Relaxed point defects in Fe5Pt (Cmmm)

Each is one defect in a periodic cell, named by the atoms that it adds and removes. Nearby atoms may have rearranged, and its site needn't be the most stable one. Unless it was free, the lattice is the bulk crystal's, which may come from another functional.

One Fe vacancy (Fe59Pt12, net moment 173.7 μB), relaxed in r2SCAN:
71
Lattice="-2.0617 4.4323 8.2312 0 -8.8646 4.1156 10.3086 -4.4323 0" pbc="T T T"
Fe 8.255 -7.345 2.049
Fe 2.053 -2.913 2.049
Fe 0 -1.468 1.996
Fe 6.181 -5.94 2.057
Pt 0 -4.432 2.058
Pt 4.115 -4.432 2.058
Pt 8.231 -4.429 2.078
Fe 6.181 -2.925 2.055
Fe 4.125 -1.51 2.057
Pt 2.077 0 2.074
Fe 8.305 -11.803 4.117
Fe 6.191 -10.396 4.115
Fe 4.111 -8.869 4.115
Fe 8.245 -8.867 4.115
Fe 2.004 -7.375 4.114
Fe 6.182 -7.34 4.114
Fe 4.113 -5.964 4.116
Fe 8.247 -5.966 4.115
Fe 0 -5.915 4.119
Fe 2.062 -4.433 4.115
Fe 6.179 -4.435 4.12
Fe -0.001 -2.902 4.108
Fe 4.123 -2.906 4.116
Fe 8.249 -2.9 4.126
Fe 2.058 -1.529 4.119
Fe 6.187 -1.531 4.115
Fe -0.001 0 4.102
Fe 4.123 0 4.116
Fe 0 -7.397 6.11
Fe 8.255 -10.383 6.169
Pt 6.189 -8.869 6.173
Fe 4.128 -7.356 6.172
Fe 8.246 -7.359 6.177
Fe 2.055 -5.95 6.165
Fe 6.185 -5.939 6.172
Pt 0 -4.428 6.177
Pt 4.123 -4.432 6.173
Pt 8.247 -4.437 6.169
Fe 2.062 -2.926 6.174
Fe 6.192 -2.915 6.182
Fe 0.001 -1.506 6.17
Fe 4.119 -1.509 6.175
Fe 8.247 -1.468 6.237
Pt 2.058 0.004 6.174
Pt 6.17 0 6.158
Fe -0.008 1.518 6.177
Fe 8.248 -8.865 8.245
Fe 2.06 -7.334 8.232
Fe 6.189 -7.335 8.228
Fe -0.002 -5.964 8.221
Fe 4.124 -5.959 8.23
Fe 8.248 -5.963 8.239
Fe 2.067 -4.43 8.227
Fe 6.185 -4.432 8.232
Fe 0 -2.898 8.232
Fe 4.134 -2.901 8.231
Fe 8.247 -2.95 8.228
Fe 2.065 -1.524 8.232
Fe 6.242 -1.49 8.233
Fe 0.002 0.002 8.232
Fe 4.136 0.004 8.232
Fe 2.056 1.531 8.232
Fe -0.058 2.939 8.23
Fe 4.122 -7.354 10.29
Fe 6.194 -5.951 10.297
Fe 2.066 -5.94 10.291
Pt 0.016 -4.435 10.269
Pt 4.132 -4.432 10.289
Fe 2.065 -2.925 10.29
Fe -0.008 -1.52 10.297
Fe 8.247 -7.396 10.351

One Pt vacancy (Fe60Pt11, net moment 175.2 μB), relaxed in r2SCAN:
71
Lattice="-2.0617 4.4323 8.2312 0 -8.8646 4.1156 10.3086 -4.4323 0" pbc="T T T"
Fe 8.267 -7.35 2.06
Fe 6.199 -5.933 2.058
Pt 0.001 -4.437 2.069
Pt 4.127 -4.435 2.063
Pt 8.272 -4.425 2.061
Fe 2.062 -2.965 2.058
Fe 6.177 -2.924 2.058
Fe 0.126 -1.403 2.062
Fe 4.001 -1.414 2.053
Fe 2.059 -1.425 3.996
Fe 8.248 -11.766 4.121
Fe 6.184 -10.397 4.115
Fe 4.149 -8.874 4.08
Fe 8.256 -8.865 4.116
Fe 6.186 -7.339 4.114
Fe 0.017 -5.982 4.131
Fe 4.109 -5.982 4.127
Fe 8.246 -5.958 4.117
Fe 2.062 -4.432 4.116
Fe 6.176 -4.432 4.115
Fe 0.015 -2.883 4.105
Fe 4.107 -2.882 4.1
Fe 8.248 -2.9 4.117
Fe 6.184 -1.531 4.11
Fe 4.143 0.001 4.136
Fe 2.064 -7.44 4.235
Fe -0.026 0.01 4.151
Fe 8.255 -10.373 6.173
Pt 6.16 -8.872 6.17
Fe 0.123 -7.451 6.178
Fe 3.997 -7.461 6.169
Fe 8.233 -7.364 6.173
Fe 2.061 -5.9 6.173
Fe 6.165 -5.947 6.171
Pt -0.003 -4.43 6.168
Pt 4.123 -4.428 6.162
Pt 8.239 -4.431 6.186
Fe 2.059 -2.908 6.15
Fe 6.187 -2.924 6.174
Fe 0 -1.511 6.178
Fe 4.117 -1.506 6.172
Fe 8.252 -1.509 6.176
Pt 2.057 0.007 6.153
Pt 6.185 0 6.173
Fe 0.001 1.52 6.199
Fe 2.059 -7.428 8.117
Fe 8.252 -8.871 8.229
Fe 6.182 -7.339 8.224
Fe 0.015 -5.97 8.229
Fe 4.108 -5.975 8.212
Fe 8.245 -5.963 8.235
Fe 2.062 -4.43 8.226
Fe 6.185 -4.432 8.231
Fe 0.001 -2.913 8.239
Fe 4.125 -2.902 8.227
Fe 2.06 -1.52 8.223
Fe 6.188 -1.526 8.238
Fe -0.001 -0.002 8.236
Fe 4.118 0.006 8.233
Fe 8.227 -0.001 8.211
Fe 2.047 1.538 8.233
Fe 8.262 -2.889 8.25
Fe 0.003 2.996 8.345
Fe 4.118 -7.356 10.287
Fe 8.253 -7.359 10.29
Fe 2.06 -5.953 10.264
Fe 6.184 -5.941 10.288
Pt 0.005 -4.439 10.31
Pt 4.131 -4.433 10.276
Fe 2.062 -2.921 10.284
Fe 0.002 -1.525 10.312
